Relaxed crystal structures

MgAuAs (Pnma), relaxed in r2SCAN:
{"group": "Pnma", "cell": {"a": 7.227, "b": 4.584, "c": 6.965}, "sites": [["Mg", "4c", -0.0555, 0.25, 0.7006], ["Au", "4c", 0.1179, 0.25, 0.0599], ["As", "4c", 0.7153, 0.25, 0.0585]]}

Ca2AgAuAs2 (Pmmn), relaxed in r2SCAN:
{"group": "Pmmn", "origin": 2, "cell": {"a": 4.443, "b": 7.88, "c": 7.665}, "sites": [["Ca", "4e", 0.25, -0.0026, 0.2445], ["Au", "2a", 0.25, 0.25, 0.9183], ["Ag", "2b", 0.25, 0.75, 0.5812], ["As", "2a", 0.25, 0.25, 0.5826], ["As", "2b", 0.25, 0.75, 0.9157]]}

SrCaAu2As2 (Pnnm), relaxed in r2SCAN:
{"group": "Pnnm", "cell": {"a": 7.731, "b": 8.258, "c": 4.438}, "sites": [["Ca", "2a", 0, 0, 0], ["Sr", "2c", 0, 0.5, 0], ["Au", "4g", 0.667, 0.253, 0], ["As", "4g", 0.3349, 0.2569, 0]]}

NaLaAu2As2 (Pnnm), relaxed in r2SCAN:
{"group": "Pnnm", "cell": {"a": 7.592, "b": 8.2, "c": 4.456}, "sites": [["La", "2a", 0, 0, 0], ["Na", "2c", 0, 0.5, 0], ["Au", "4g", 0.6562, 0.2364, 0], ["As", "4g", 0.3209, 0.2746, 0]]}

Ca2PtHgAs2 (Pmmn), relaxed in r2SCAN:
{"group": "Pmmn", "origin": 2, "cell": {"a": 4.346, "b": 8.131, "c": 7.835}, "sites": [["Ca", "4e", 0.25, -0.0088, 0.2152], ["Pt", "2a", 0.25, 0.25, 0.931], ["Hg", "2b", 0.25, 0.75, 0.5766], ["As", "2a", 0.25, 0.25, 0.6167], ["As", "2b", 0.25, 0.75, 0.9112]]}

BaSrAu2As2 (Pnnm), relaxed in r2SCAN:
{"group": "Pnnm", "cell": {"a": 7.865, "b": 8.845, "c": 4.523}, "sites": [["Sr", "2a", 0, 0, 0], ["Ba", "2c", 0, 0.5, 0], ["Au", "4g", 0.6675, 0.2513, 0], ["As", "4g", 0.3354, 0.2566, 0]]}

SrCaAu2As2 (P-3m1), relaxed in r2SCAN:
{"group": "P-3m1", "cell": {"a": 4.45, "c": 8.236}, "sites": [["Sr", "1a", 0, 0, 0], ["Ca", "1b", 0, 0, 0.5], ["Au", "2d", "1/3", "2/3", 0.2673], ["As", "2d", "1/3", "2/3", 0.7427]]}

SrCaAu2As2 (Imm2), relaxed in r2SCAN:
{"group": "Imm2", "cell": {"a": 4.331, "b": 4.333, "c": 15.403}, "sites": [["Sr", "2a", 0, 0, 0], ["Ca", "2b", 0, 0.5, 0.2513], ["Au", "2a", 0, 0, 0.5845], ["Au", "2b", 0, 0.5, 0.8316], ["As", "2a", 0, 0, 0.4162], ["As", "2b", 0, 0.5, 0.6685]]}
